Relaxed point defects in Li2SrGeS4 (I-42m)

Each is one defect in a periodic cell, named by the atoms that it adds and removes. Nearby atoms may have rearranged, and its site needn't be the most stable one. Unless it was free, the lattice is the bulk crystal's, which may come from another functional.

One S vacancy (Ge6Li12S23Sr6, charge +2), relaxed in r2SCAN:
47
Lattice="-6.5584 0 7.8302 -6.5584 0 -7.8302 -3.2792 -9.8377 -3.9151" pbc="T T T"
S -11.097 -8.483 -6.569
S -8.517 -4.532 -6.572
Li -6.503 -9.764 -5.852
Li -13.178 -9.808 -5.83
Li -9.75 -6.482 -5.802
Li -6.502 -3.32 -5.842
S -7.811 -7.83 -5.212
S -7.861 -1.315 -5.231
S -11.844 -5.354 -5.149
S -5.203 -5.285 -5.145
Ge -13.15 -6.602 -3.859
Ge -6.525 -6.573 -3.907
Sr -9.887 -3.329 -3.936
Sr -9.767 -9.79 -3.809
Ge -6.965 -0.377 -3.55
S -5.227 -7.9 -2.654
S -7.828 -5.285 -2.656
S -5.234 -1.252 -2.667
S -11.913 -7.882 -2.533
S -14.437 -5.362 -2.546
Li -3.476 -6.336 -2.22
Li -6.597 -9.813 -1.958
Li -9.854 -6.55 -1.957
Li -13.141 -3.288 -2.017
Li -6.581 -3.304 -1.9
S -8.539 -8.526 -1.277
S -11.104 -4.504 -1.295
S -2.048 -2.006 -1.344
S -8.509 -1.902 -1.25
S -4.619 -4.528 -1.248
Ge -9.812 -9.834 -0.022
Sr -6.606 -6.528 -0.01
Ge -3.282 -3.278 -0.005
Ge -9.837 -3.225 -0.012
Sr -13.005 -6.437 0.056
S -11.11 -8.539 1.225
S -8.553 -4.52 1.249
S -11.154 -1.925 1.248
S -4.535 -1.991 1.283
Li -9.592 -0.189 1.728
Li -9.804 -6.558 1.926
Li -6.501 -3.318 1.909
S -7.759 -1.345 2.638
S -7.88 -7.858 2.69
Sr -9.779 -3.285 3.88
S -5.254 -1.29 5.159
Sr -6.628 -0.059 7.627

One S vacancy (Ge6Li12S23Sr6, charge -2), relaxed in r2SCAN:
47
Lattice="-6.5584 0 7.8302 -6.5584 0 -7.8302 -3.2792 -9.8377 -3.9151" pbc="T T T"
Ge -9.667 -9.639 -8.111
Sr -6.667 -0.107 -7.772
Sr -6.467 -6.453 -7.675
S -11.189 -8.581 -6.633
S -8.618 -4.579 -6.56
Li -9.909 -6.619 -5.985
Li -13.128 -9.79 -5.927
Li -6.584 -3.335 -5.733
S -7.926 -7.899 -5.636
S -5.262 -5.277 -5.166
S -11.881 -5.282 -5.123
S -7.841 -1.427 -5.095
Sr -9.696 -9.761 -4.183
Sr -9.81 -3.292 -3.888
Sr -3.396 -3.284 -3.891
Ge -6.651 -6.725 -3.82
Ge -13.139 -6.588 -3.845
S -5.284 -1.337 -2.7
S -11.855 -7.863 -2.557
S -14.419 -5.337 -2.527
S -8 -5.095 -2.501
S -4.901 -8.027 -2.374
Li -3.33 -0.034 -2.132
Li -13.149 -3.264 -2.013
Li -6.653 -3.191 -2.022
Li -9.839 -6.472 -1.903
Li -3.341 -6.431 -1.925
S -8.532 -8.559 -1.345
S -4.62 -4.514 -1.254
S -1.991 -2.01 -1.299
S -11.195 -4.473 -1.214
S -8.61 -1.847 -1.115
Sr -6.526 -6.594 -0.105
Ge -9.801 -9.83 -0.029
Ge -3.301 -3.251 0.007
Ge -9.854 -3.251 0.063
S -4.578 -1.942 1.248
S -11.068 -8.556 1.266
S -8.548 -4.566 1.29
S -11.15 -1.965 1.351
Li -9.534 -0.215 1.549
Li -6.54 -3.276 1.885
Li -9.858 -6.539 2.08
Li -3.118 -0.033 2.069
S -7.802 -1.353 2.696
S -7.892 -7.883 2.765
S -5.247 -1.276 5.171

One S vacancy (Ge6Li12S23Sr6, charge +1, atomic moments summing to 0.6 μB), loosely relaxed in r2SCAN:
47
Lattice="-6.5584 0 7.8302 -6.5584 0 -7.8302 -3.2792 -9.8377 -3.9151" pbc="T T T"
S -11.092 -8.419 -6.63
S -8.532 -4.555 -6.574
Li -6.522 -9.781 -5.876
Li -9.788 -6.51 -5.856
Li -13.14 -9.721 -5.843
Li -6.534 -3.28 -5.844
S -7.86 -1.292 -5.298
S -7.806 -7.811 -5.212
S -5.215 -5.268 -5.158
S -11.842 -5.329 -5.107
Sr -9.844 -3.291 -3.963
Sr -9.766 -9.786 -3.887
Ge -6.527 -6.555 -3.905
Ge -13.151 -6.594 -3.839
Ge -7.208 -0.62 -3.314
S -5.158 -1.215 -2.753
S -5.237 -7.894 -2.666
S -7.812 -5.26 -2.649
S -11.918 -7.897 -2.527
S -14.44 -5.364 -2.518
Li -3.457 -6.382 -2.166
Li -9.85 -6.533 -1.974
Li -13.11 -3.295 -2.022
Li -6.47 -3.259 -1.952
S -8.473 -1.895 -1.419
S -8.54 -8.526 -1.295
S -11.109 -4.522 -1.28
S -2.017 -2.017 -1.339
S -4.599 -4.557 -1.245
Ge -9.804 -9.831 -0.024
Sr -6.591 -6.534 0.002
Ge -3.273 -3.283 -0.015
Ge -9.818 -3.22 -0.005
Sr -13.007 -6.437 0.066
S -11.106 -8.545 1.231
S -4.567 -2.007 1.245
S -8.547 -4.544 1.283
S -11.15 -1.92 1.271
Li -9.637 -0.176 1.837
Li -9.813 -6.552 1.946
Li -6.511 -3.331 1.921
Li -3.305 -0.006 1.956
S -7.751 -1.341 2.627
S -7.911 -7.848 2.737
Sr -9.807 -3.265 3.89
S -5.232 -1.268 5.16
Sr -6.632 -0.088 7.684

One Sr vacancy (Ge6Li12S24Sr5, charge -2), relaxed in r2SCAN:
47
Lattice="-6.5584 0 7.8302 -6.5584 0 -7.8302 -3.2792 -9.8377 -3.9151" pbc="T T T"
S -8.532 -8.498 -8.943
Ge -9.837 -9.836 -7.773
S -8.538 -4.54 -6.604
S -11.147 -8.579 -6.482
Li -6.575 -3.179 -5.956
Li -9.814 -6.567 -5.942
Li -6.459 -9.788 -5.822
S -7.833 -7.815 -5.154
S -11.784 -5.26 -5.214
S -5.3 -5.258 -5.152
S -7.859 -1.322 -5.039
Ge -13.116 -6.555 -3.981
Sr -9.84 -9.828 -3.92
Ge -6.558 -6.551 -3.851
Sr -9.843 -3.27 -3.925
Sr -3.282 -3.252 -3.919
S -11.834 -7.819 -2.681
S -5.288 -7.827 -2.598
S -7.887 -5.247 -2.629
S -5.248 -1.265 -2.574
Li -3.238 -6.648 -2.087
Li -13.207 -9.788 -2.018
Li -6.558 -3.275 -1.969
Li -9.854 -6.563 -1.908
Li -13.09 -3.184 -1.889
Li -9.938 -0.043 -1.881
S -8.518 -8.585 -1.356
S -2.004 -2.015 -1.359
S -4.564 -4.626 -1.291
S -11.132 -4.539 -1.229
S -8.56 -2.01 -1.213
Ge -9.837 -9.832 -0.063
Ge -3.267 -3.282 -0.091
Sr -6.562 -6.616 -0.007
Sr -13.12 -6.537 -0.006
Ge -9.843 -3.28 0.081
S -11.139 -8.494 1.107
S -4.545 -2.008 1.202
S -8.547 -4.626 1.286
S -11.102 -2.008 1.346
Li -6.552 -3.276 1.949
Li -3.176 -0.045 1.861
Li -9.871 -6.647 2.063
S -7.828 -7.827 2.598
S -7.862 -1.261 2.565
S -5.257 -1.325 5.03
S -7.808 -5.247 5.14

One Ge vacancy (Ge5Li12S24Sr6, charge -4), relaxed in r2SCAN:
47
Lattice="-6.5584 0 7.8302 -6.5584 0 -7.8302 -3.2792 -9.8377 -3.9151" pbc="T T T"
S -8.399 -8.455 -9.172
Sr -6.568 -0.005 -7.345
S -8.597 -4.681 -6.594
S -11.276 -8.458 -6.501
Li -9.961 -6.634 -5.969
Li -13.108 -9.735 -5.926
Li -6.671 -3.243 -5.827
S -7.989 -1.42 -5.257
S -7.787 -7.808 -5.239
S -11.883 -5.181 -5.174
S -5.256 -5.244 -5.152
Sr -9.788 -3.204 -4.037
Ge -13.121 -6.557 -3.925
Ge -6.558 -6.543 -3.912
Sr -3.347 -3.196 -3.791
S -11.715 -7.805 -2.741
S -7.856 -5.236 -2.676
S -5.327 -7.81 -2.584
S -5.135 -1.402 -2.574
Li -9.8 -6.542 -1.992
Li -13.061 -3.261 -1.971
Li -6.456 -3.231 -2.016
Li -3.302 -0.098 -2.013
Li -13.125 -9.735 -1.927
Li -3.157 -6.629 -1.882
S -8.541 -8.55 -1.268
S -8.611 -2.044 -1.329
S -4.52 -4.667 -1.243
S -11.142 -4.597 -1.248
S -1.878 -2.029 -1.181
Sr -6.563 -0.003 -0.481
Sr -13.206 -6.648 -0.11
Ge -9.838 -9.825 -0.001
Ge -9.845 -3.303 -0.001
Ge -3.281 -3.288 0.004
Sr -6.481 -6.645 0.099
S -8.539 -4.592 1.243
S -4.679 -2.023 1.184
S -11.133 -8.542 1.258
S -11.07 -2.039 1.326
Li -9.875 -6.541 1.975
Li -6.618 -3.257 1.954
Li -3.255 -0.104 2.014
S -7.963 -7.808 2.722
S -7.864 -1.265 2.658
S -7.795 -5.176 5.15
S -5.254 -1.271 5.167

One interstitial S atom (Ge6Li12S25Sr6, charge -2), relaxed in r2SCAN:
49
Lattice="-6.5584 0 7.8302 -6.5584 0 -7.8302 -3.2792 -9.8377 -3.9151" pbc="T T T"
S -8.721 -8.581 -9.043
S -12.573 -9.832 -7.82
Ge -10.259 -9.833 -7.836
Sr -6.664 -6.623 -7.846
S -8.541 -4.586 -6.68
Li -6.341 -3.43 -6.236
S -10.769 -8.224 -6.106
S -7.503 -1.562 -5.66
Li -13.009 -9.76 -5.605
Li -9.634 -6.336 -5.458
S -7.722 -7.852 -5.179
S -5.2 -5.289 -5.234
S -11.804 -5.142 -5.012
Sr -9.669 -2.905 -4.034
Sr -9.824 -9.816 -3.897
Ge -13.121 -6.495 -3.857
Ge -6.495 -6.535 -3.934
Sr -3.372 -3.263 -3.928
S -7.896 -5.253 -2.788
S -5.213 -7.803 -2.675
S -5.479 -1.289 -2.722
S -11.912 -7.824 -2.558
Li -3.407 -0.043 -2.1
Li -9.893 -6.483 -1.955
Li -13.153 -3.29 -2.009
Li -6.575 -3.338 -1.974
Li -13.202 -9.805 -1.855
Li -3.266 -6.566 -1.926
S -2.108 -1.999 -1.378
S -8.672 -8.516 -1.343
S -4.633 -4.627 -1.29
S -11.163 -4.545 -1.174
S -8.468 -2.047 -1.22
Ge -3.324 -3.317 -0.077
Ge -9.743 -3.33 0.028
Sr -6.377 -6.899 0.14
S -11.166 -8.562 1.248
S -4.595 -2.022 1.199
S -8.473 -4.664 1.26
S -10.972 -1.993 1.265
Li -3.197 -0.065 1.707
Li -9.826 -6.591 1.889
Li -6.572 -3.297 1.943
S -7.847 -7.803 2.717
S -7.869 -1.29 2.657
Ge -6.566 0 3.915
S -7.898 -5.242 5.221
S -5.383 -1.294 5.272
Sr -6.546 0.001 7.791

One interstitial S atom (Ge6Li12S25Sr6, charge -1, atomic moments summing to 0.7 μB), relaxed in r2SCAN:
49
Lattice="-6.5584 0 7.8302 -6.5584 0 -7.8302 -3.2792 -9.8377 -3.9151" pbc="T T T"
S -8.697 -8.583 -9.095
Sr -6.638 -6.608 -7.859
S -12.354 -9.672 -7.674
S -8.531 -4.581 -6.681
Li -6.38 -3.44 -6.218
S -10.786 -8.288 -6.149
S -7.568 -1.567 -5.65
Li -9.725 -6.276 -5.548
S -5.237 -5.303 -5.25
S -7.821 -7.842 -5.199
S -11.815 -5.135 -5.026
Ge -6.549 -6.536 -3.955
Sr -9.701 -2.962 -3.96
Ge -6.813 -0.102 -4.036
Ge -13.117 -6.505 -3.865
Sr -3.347 -3.29 -3.948
S -5.251 -7.809 -2.71
S -7.896 -5.258 -2.748
S -5.426 -1.316 -2.736
S -11.891 -7.832 -2.575
Li -3.389 -0.026 -2.078
Li -3.298 -6.558 -1.951
Li -9.882 -6.509 -1.954
Li -13.16 -3.294 -2.011
Li -6.565 -3.346 -1.982
Li -13.169 -9.817 -1.869
Li -9.852 -0.049 -1.598
S -2.098 -1.999 -1.38
S -8.623 -8.532 -1.318
S -4.623 -4.601 -1.277
S -11.143 -4.54 -1.219
S -8.459 -2.054 -1.207
Ge -3.312 -3.296 -0.058
Ge -9.845 -9.831 0.003
Ge -9.763 -3.332 0.028
Sr -6.433 -6.748 0.094
Sr -6.544 -0.007 0.063
S -10.999 -1.98 1.246
S -4.565 -2 1.24
S -11.162 -8.557 1.253
S -8.5 -4.65 1.283
Li -3.222 -0.002 1.807
Li -9.828 -6.597 1.918
Li -6.569 -3.282 1.939
S -7.819 -7.815 2.685
S -7.856 -1.291 2.659
S -7.9 -5.268 5.22
S -5.358 -1.294 5.253
Sr -6.58 -0.002 7.763

One interstitial S atom (Ge6Li12S25Sr6, charge -3, atomic moments summing to 0.6 μB), loosely relaxed in r2SCAN:
49
Lattice="-6.5584 0 7.8302 -6.5584 0 -7.8302 -3.2792 -9.8377 -3.9151" pbc="T T T"
S -8.636 -8.545 -9.11
Sr -6.689 -6.649 -7.871
S -12.683 -9.825 -7.844
S -8.556 -4.647 -6.674
Li -6.381 -3.448 -6.264
S -10.869 -8.215 -5.999
S -7.567 -1.592 -5.744
Li -12.889 -9.653 -5.614
Li -9.7 -6.342 -5.452
S -7.735 -7.848 -5.201
S -5.199 -5.278 -5.225
S -11.817 -5.08 -4.994
Sr -9.677 -2.871 -4.017
Sr -16.338 -9.837 -3.927
Sr -9.788 -9.817 -3.921
Ge -13.117 -6.476 -3.868
Ge -6.506 -6.538 -3.945
Sr -3.388 -3.234 -3.891
Ge -6.989 -0.019 -3.917
S -7.89 -5.252 -2.775
S -5.216 -7.816 -2.699
S -11.892 -7.789 -2.568
S -5.357 -1.354 -2.642
Li -3.382 -0.077 -2.067
Li -3.24 -6.588 -1.953
Li -9.918 -6.456 -1.976
Li -13.173 -3.297 -2.009
Li -13.189 -9.773 -1.868
Li -6.532 -3.33 -1.942
S -8.73 -8.487 -1.347
S -4.624 -4.675 -1.27
S -2.07 -2.04 -1.343
S -11.176 -4.526 -1.169
S -8.464 -2.033 -1.224
Ge -3.319 -3.35 -0.064
Ge -9.86 -9.829 0.007
Ge -9.748 -3.309 0.026
Sr -6.385 -6.936 0.115
S -8.474 -4.656 1.241
S -4.597 -2.042 1.199
S -11.179 -8.555 1.26
S -10.972 -1.993 1.288
Li -3.061 -0.173 1.673
Li -9.833 -6.578 1.891
Li -6.591 -3.282 1.949
S -7.877 -1.277 2.648
S -7.857 -7.779 2.71
S -7.903 -5.227 5.207
S -5.422 -1.306 5.278

One interstitial Li atom (Ge6Li13S24Sr6, charge +1), relaxed in r2SCAN:
49
Lattice="-6.5584 0 7.8302 -6.5584 0 -7.8302 -3.2792 -9.8377 -3.9151" pbc="T T T"
S -8.589 -8.569 -9.083
S -8.554 -4.61 -6.577
S -11.248 -8.64 -6.545
Li -9.848 -6.64 -5.896
Li -6.602 -3.247 -5.911
S -7.825 -7.922 -5.17
S -11.821 -5.326 -5.203
S -5.305 -5.268 -5.229
S -7.99 -1.234 -5.174
Sr -3.304 -9.799 -3.929
Ge -13.117 -6.574 -3.909
Ge -6.56 -6.562 -3.942
Sr -9.842 -3.429 -3.927
Ge -6.606 -0.015 -3.915
Li -9.82 -0.064 -3.822
S -11.842 -7.951 -2.699
S -5.241 -7.814 -2.677
S -5.298 -1.322 -2.698
Li -6.585 -9.815 -2.584
S -14.361 -5.272 -2.625
S -7.854 -5.318 -2.646
S -11.704 -1.264 -2.636
Li -3.267 -0.032 -2.088
Li -9.812 -6.654 -1.955
Li -3.246 -6.553 -1.983
Li -6.55 -3.324 -2.004
Li -13.067 -3.264 -1.95
S -8.386 -8.659 -1.255
S -11.11 -4.615 -1.269
S -4.545 -4.58 -1.318
S -8.539 -2.063 -1.29
S -1.987 -1.984 -1.256
Li -9.826 -0.01 -1.138
Sr -13.124 -6.565 -0.012
Sr -6.555 -6.48 -0.01
Ge -9.839 -3.319 -0.002
Ge -3.271 -3.32 -0.022
Sr -6.544 -0.098 -0.02
S -11.089 -8.56 1.225
S -11.112 -1.943 1.207
S -8.561 -4.573 1.3
S -4.563 -2.052 1.253
Li -9.864 -6.551 1.949
Li -6.549 -3.318 1.968
Li -9.834 -0.03 2.116
S -7.869 -7.825 2.649
S -7.79 -1.314 2.669
Sr -9.834 -3.324 3.9
Ge -6.502 -0.028 3.923

One interstitial Sr atom (Ge6Li12S24Sr7, charge +2), loosely relaxed in r2SCAN:
49
Lattice="-6.5584 0 7.8302 -6.5584 0 -7.8302 -3.2792 -9.8377 -3.9151" pbc="T T T"
Sr -9.793 -9.736 -11.684
S -8.477 -8.518 -9.02
S -11.091 -8.577 -6.544
S -8.498 -4.549 -6.536
Li -6.513 -9.807 -6.381
Li -6.383 -3.335 -6.001
Li -9.792 -6.594 -5.881
S -11.805 -5.245 -5.191
S -7.549 -1.426 -5.162
S -7.776 -7.962 -5.096
S -5.238 -5.305 -5.109
Ge -6.548 -6.581 -3.86
Ge -13.143 -6.502 -3.94
Sr -9.779 -3.482 -3.891
Sr -3.297 -3.289 -3.891
Ge -6.424 -0.02 -3.847
S -11.889 -7.843 -2.706
S -7.828 -5.303 -2.595
S -5.311 -7.911 -2.546
S -5.197 -1.275 -2.526
Li -6.523 -3.264 -2.056
Li -9.968 -6.476 -2.017
Li -13.102 -9.786 -1.874
Li -3.268 -6.528 -1.884
Li -13.14 -3.189 -1.942
S -8.522 -2 -1.379
S -8.781 -8.371 -1.266
S -11.147 -4.505 -1.26
S -4.539 -4.478 -1.212
S -2.016 -1.824 -1.153
Li -9.943 -0.063 -1.139
Sr -6.528 -9.804 -0.467
Sr -13.084 -6.498 -0.006
Ge -9.799 -3.233 -0.044
Ge -9.931 -9.734 0.063
Sr -6.586 -6.269 0.063
Ge -3.237 -3.231 0.07
Sr -6.633 -0.011 0.055
Li -3.297 -0.005 0.167
S -11.041 -1.863 1.161
S -8.55 -4.445 1.316
S -11.137 -8.465 1.382
S -4.479 -1.879 1.365
Li -9.811 -6.489 1.922
Li -6.541 -3.182 2.082
S -7.832 -7.78 2.571
S -7.908 -1.236 2.756
S -7.85 -5.225 5.185
S -5.27 -1.195 5.191

One interstitial Ge atom (Ge7Li12S24Sr6, charge +4), relaxed in r2SCAN:
49
Lattice="-6.5584 0 7.8302 -6.5584 0 -7.8302 -3.2792 -9.8377 -3.9151" pbc="T T T"
S -8.664 -8.542 -9.05
S -11.527 -8.713 -6.647
S -8.466 -4.562 -6.597
Li -6.392 -3.428 -6.107
Li -9.69 -6.525 -5.814
S -11.763 -5.391 -5.199
S -5.286 -5.36 -5.201
S -7.823 -8.052 -5.113
S -8.263 -1.154 -5.091
Sr -3.301 -9.637 -3.914
Ge -13.09 -6.619 -3.921
Ge -6.586 -6.603 -3.917
Sr -9.836 -3.561 -3.926
Sr -3.281 -3.378 -3.919
Ge -9.829 -0.009 -3.9
Ge -6.618 -0.019 -3.918
Li -6.607 -9.797 -3.173
S -11.841 -8.061 -2.725
S -5.368 -1.336 -2.717
S -11.409 -1.163 -2.739
S -5.297 -7.822 -2.592
S -14.373 -5.355 -2.642
S -7.908 -5.374 -2.637
Li -3.252 -0.038 -2.238
Li -6.6 -3.358 -2.066
Li -9.997 -6.51 -2.046
Li -3.304 -6.504 -1.963
Li -13.246 -3.406 -1.802
S -4.518 -4.491 -1.318
S -8.589 -2.059 -1.339
S -8.117 -8.712 -1.179
S -11.203 -4.553 -1.235
S -1.975 -1.859 -1.202
Li -9.85 -0.023 -0.655
Sr -13.117 -6.587 -0.011
Sr -6.557 -6.26 -0.005
Ge -9.872 -3.279 -0.005
Ge -3.233 -3.277 0.002
Sr -6.566 -0.269 -0.016
S -11.002 -8.539 1.204
S -11.118 -1.828 1.175
S -8.588 -4.487 1.326
S -4.517 -2.042 1.318
Li -9.796 -6.512 1.948
Li -6.493 -3.357 2.047
Li -9.839 -0.038 2.268
S -7.817 -7.846 2.593
S -7.723 -1.343 2.707
Ge -6.484 -0.02 3.91

One interstitial Ge atom (Ge7Li12S24Sr6, charge +2), relaxed in r2SCAN:
49
Lattice="-6.5584 0 7.8302 -6.5584 0 -7.8302 -3.2792 -9.8377 -3.9151" pbc="T T T"
S -8.447 -8.539 -8.988
Ge -9.757 -9.831 -7.756
Li -6.516 -9.825 -6.724
S -11.131 -8.534 -6.587
S -8.497 -4.513 -6.458
Li -9.847 -6.533 -5.851
Li -13.102 -9.798 -5.815
Li -6.417 -3.376 -5.825
S -7.643 -1.352 -5.176
S -7.825 -7.92 -5.135
S -11.809 -5.191 -5.119
S -5.224 -5.376 -4.998
Li -6.559 -9.815 -4.071
Sr -16.242 -9.828 -3.875
Sr -9.975 -9.769 -3.872
Ge -13.118 -6.471 -3.852
Ge -6.621 -6.611 -3.817
Sr -9.786 -3.321 -3.791
Sr -3.303 -3.316 -3.837
S -11.842 -7.764 -2.591
S -14.413 -5.214 -2.564
S -5.397 -8.079 -2.548
S -7.819 -5.294 -2.527
S -5.254 -1.267 -2.518
Li -13.107 -9.79 -2.044
Li -9.916 -6.439 -1.929
Li -6.549 -3.251 -1.898
Li -13.109 -3.209 -1.932
Li -3.243 -6.536 -1.788
S -8.701 -8.443 -1.278
S -11.133 -4.489 -1.201
S -8.542 -1.97 -1.226
S -1.992 -1.859 -1.206
S -4.56 -4.47 -1.093
Ge -6.531 -9.818 -1.04
Sr -13.065 -6.47 0.044
Ge -9.882 -9.769 0.072
Sr -6.594 -6.437 0.141
Ge -9.817 -3.243 0.071
Ge -3.181 -3.208 0.097
S -11.101 -8.492 1.386
S -8.551 -4.512 1.368
S -11.092 -1.982 1.354
S -4.398 -1.719 1.357
Li -9.786 -6.533 2.019
Li -6.595 -3.191 2.109
S -7.801 -7.788 2.693
S -7.932 -1.21 2.768
S -5.234 -1.226 5.165

One interstitial Ge atom (Ge7Li12S24Sr6, charge +3, atomic moments summing to 0.7 μB), relaxed in r2SCAN:
49
Lattice="-6.5584 0 7.8302 -6.5584 0 -7.8302 -3.2792 -9.8377 -3.9151" pbc="T T T"
S -8.593 -8.546 -9.085
S -11.287 -8.652 -6.593
S -8.507 -4.595 -6.579
Li -6.489 -3.348 -6.004
Li -9.767 -6.584 -5.848
S -11.801 -5.36 -5.203
S -5.286 -5.323 -5.2
S -7.816 -8.013 -5.105
S -8.057 -1.2 -5.135
Sr -3.308 -9.686 -3.919
Ge -13.103 -6.61 -3.925
Ge -6.564 -6.587 -3.91
Sr -9.842 -3.52 -3.928
Ge -9.825 -0.021 -3.856
Ge -6.542 -0.016 -3.924
Li -6.613 -9.796 -3.039
S -11.837 -8.026 -2.731
S -14.374 -5.325 -2.652
S -5.301 -1.334 -2.699
S -11.649 -1.232 -2.678
S -5.287 -7.823 -2.581
S -7.876 -5.341 -2.64
Li -3.254 -0.039 -2.181
Li -6.579 -3.331 -2.051
Li -9.901 -6.585 -1.992
Li -3.282 -6.519 -1.948
Li -13.162 -3.351 -1.883
S -8.593 -2.042 -1.357
S -11.159 -4.594 -1.259
S -4.53 -4.515 -1.305
S -8.323 -8.679 -1.216
S -1.974 -1.903 -1.2
Li -9.87 -0.043 -0.769
Sr -13.119 -6.569 -0.013
Sr -6.555 -6.328 -0.012
Ge -9.864 -3.293 -0.023
Ge -3.246 -3.292 0.009
Sr -6.565 -0.207 -0.021
S -11.072 -8.538 1.226
S -11.12 -1.868 1.166
S -8.577 -4.511 1.298
S -4.517 -2.034 1.324
Li -9.816 -6.529 1.935
Li -6.517 -3.332 2.023
Li -9.837 -0.037 2.207
S -7.812 -7.852 2.571
S -7.79 -1.339 2.676
Sr -9.835 -3.363 3.91
Ge -6.562 -0.024 3.914

One interstitial Ge atom (Ge7Li12S24Sr6, charge +1, atomic moments summing to 0.6 μB), loosely relaxed in r2SCAN:
49
Lattice="-6.5584 0 7.8302 -6.5584 0 -7.8302 -3.2792 -9.8377 -3.9151" pbc="T T T"
S -8.44 -8.561 -8.974
Sr -6.518 -6.479 -7.779
Ge -9.76 -9.83 -7.715
S -11.04 -8.496 -6.489
S -8.471 -4.558 -6.503
Li -13.057 -9.762 -5.859
Li -9.755 -6.519 -5.807
Li -6.47 -3.358 -5.823
S -7.789 -7.97 -5.118
S -11.788 -5.183 -5.144
S -7.688 -1.294 -5.141
S -5.219 -5.372 -5.043
Ge -13.104 -6.472 -3.884
Sr -9.774 -3.27 -3.862
Sr -9.927 -9.775 -3.827
Ge -6.598 -6.615 -3.837
Sr -3.305 -3.347 -3.824
Li -3.203 -0.064 -2.717
S -11.843 -7.767 -2.609
S -7.86 -5.299 -2.595
S -14.382 -5.224 -2.585
S -5.411 -8.072 -2.534
S -5.255 -1.306 -2.511
Li -13.114 -9.794 -2.034
Li -9.957 -6.388 -1.988
Li -6.542 -3.321 -1.921
Li -13.142 -3.187 -1.911
Li -3.215 -6.592 -1.842
S -4.583 -4.674 -1.321
S -8.776 -8.322 -1.202
S -11.14 -4.464 -1.215
S -8.531 -1.961 -1.232
S -2.018 -1.888 -1.213
Ge -6.651 -9.7 -0.976
Li -3.254 -0.042 -0.066
Sr -12.996 -0.016 0.047
Ge -9.902 -9.747 0.101
Sr -6.548 -6.464 0.106
Ge -3.325 -3.297 0.057
Ge -9.807 -3.235 0.059
S -8.514 -4.496 1.343
S -11.118 -8.491 1.43
S -11.095 -1.988 1.354
S -4.366 -1.563 1.505
Li -9.769 -6.526 1.964
Li -6.552 -3.138 2.115
S -7.806 -7.793 2.683
S -7.942 -1.194 2.787
S -5.239 -1.202 5.182

S in place of one Li atom (Ge6Li11S25Sr6, charge +1), loosely relaxed in r2SCAN:
48
Lattice="-6.5584 0 7.8302 -6.5584 0 -7.8302 -3.2792 -9.8377 -3.9151" pbc="T T T"
S -8.575 -8.6 -9.307
Ge -9.96 -9.8 -7.831
Sr -6.49 -6.551 -7.71
S -11.131 -8.464 -6.572
S -8.569 -4.551 -6.596
Li -13.102 -9.831 -5.924
Li -9.829 -6.497 -5.852
Li -6.536 -9.804 -5.848
Li -6.588 -3.297 -5.836
S -7.843 -7.819 -5.174
S -7.891 -1.283 -5.181
S -5.26 -5.299 -5.134
S -11.874 -5.242 -5.108
Sr -9.778 -9.829 -3.9
Ge -13.061 -6.665 -3.924
Ge -6.572 -6.553 -3.865
Sr -9.869 -3.28 -3.902
Sr -3.324 -3.252 -3.91
S -5.259 -1.153 -2.743
S -5.401 -7.953 -2.568
S -11.785 -7.89 -2.617
S -7.853 -5.231 -2.636
S -14.365 -5.472 -2.457
S -2.973 -6.852 -2.178
Li -6.601 -3.16 -2.019
Li -9.819 -6.546 -1.948
Li -13.061 -3.182 -1.822
S -8.567 -8.545 -1.253
S -11.136 -4.569 -1.258
S -4.671 -4.409 -1.342
S -2.007 -2.007 -1.317
S -8.571 -1.954 -1.212
Ge -9.846 -9.832 0.006
Sr -6.552 -6.49 -0.041
Ge -9.856 -3.284 0.026
Ge -3.317 -3.273 -0.037
S -11.109 -8.544 1.301
S -8.573 -4.565 1.305
S -11.175 -2.001 1.268
S -4.577 -2.007 1.276
Li -9.681 -0.136 1.683
Li -6.578 -3.266 1.911
Li -9.813 -6.567 2.031
Li -3.372 -0.07 2.045
S -7.809 -7.868 2.626
S -7.832 -1.309 2.667
S -5.256 -1.267 5.183
Sr -6.616 -0.006 7.754

S in place of one Li atom (Ge6Li11S25Sr6, charge +3), loosely relaxed in r2SCAN:
48
Lattice="-6.5584 0 7.8302 -6.5584 0 -7.8302 -3.2792 -9.8377 -3.9151" pbc="T T T"
S -8.599 -8.597 -9.283
Ge -9.934 -9.815 -7.861
S -11.103 -8.426 -6.615
S -8.584 -4.668 -6.571
Li -6.629 -3.242 -5.931
Li -9.836 -6.561 -5.688
S -5.255 -5.16 -5.211
S -7.929 -1.243 -5.226
S -12.045 -5.237 -4.958
S -7.64 -7.879 -4.95
Ge -13.17 -6.79 -3.898
Ge -6.524 -6.318 -3.885
Sr -9.872 -3.289 -3.893
S -5.275 -1.155 -2.697
S -11.856 -7.883 -2.552
S -4.888 -7.574 -2.609
S -7.822 -5.196 -2.547
Li -9.794 -0.001 -2.052
Li -9.836 -6.539 -1.954
Li -6.631 -3.125 -2.031
Li -3.201 -0.026 -1.966
Li -12.996 -3.152 -1.946
S -3.281 -6.609 -1.578
S -4.575 -4.565 -1.368
S -8.52 -8.52 -1.32
S -11.174 -4.578 -1.279
S -1.975 -2.1 -1.349
S -8.588 -1.96 -1.259
Ge -9.801 -9.812 -0.034
Ge -9.888 -3.264 -0.017
Ge -3.232 -3.335 -0.02
Sr -6.548 -0.02 0.005
Sr -13.022 -6.602 0.109
Sr -6.693 -6.5 0.105
S -4.626 -2.13 1.179
S -11.181 -1.97 1.24
S -11.084 -8.565 1.278
S -8.629 -4.543 1.29
Li -9.725 -0.112 1.78
Li -6.652 -3.274 1.926
Li -9.852 -6.55 2.022
Li -3.467 -0.208 2.079
S -7.883 -7.945 2.613
S -7.796 -1.271 2.621
Sr -9.888 -3.135 3.817
S -5.21 -1.262 5.113
S -8.276 -5.581 5.234
Sr -6.553 -0.113 7.706
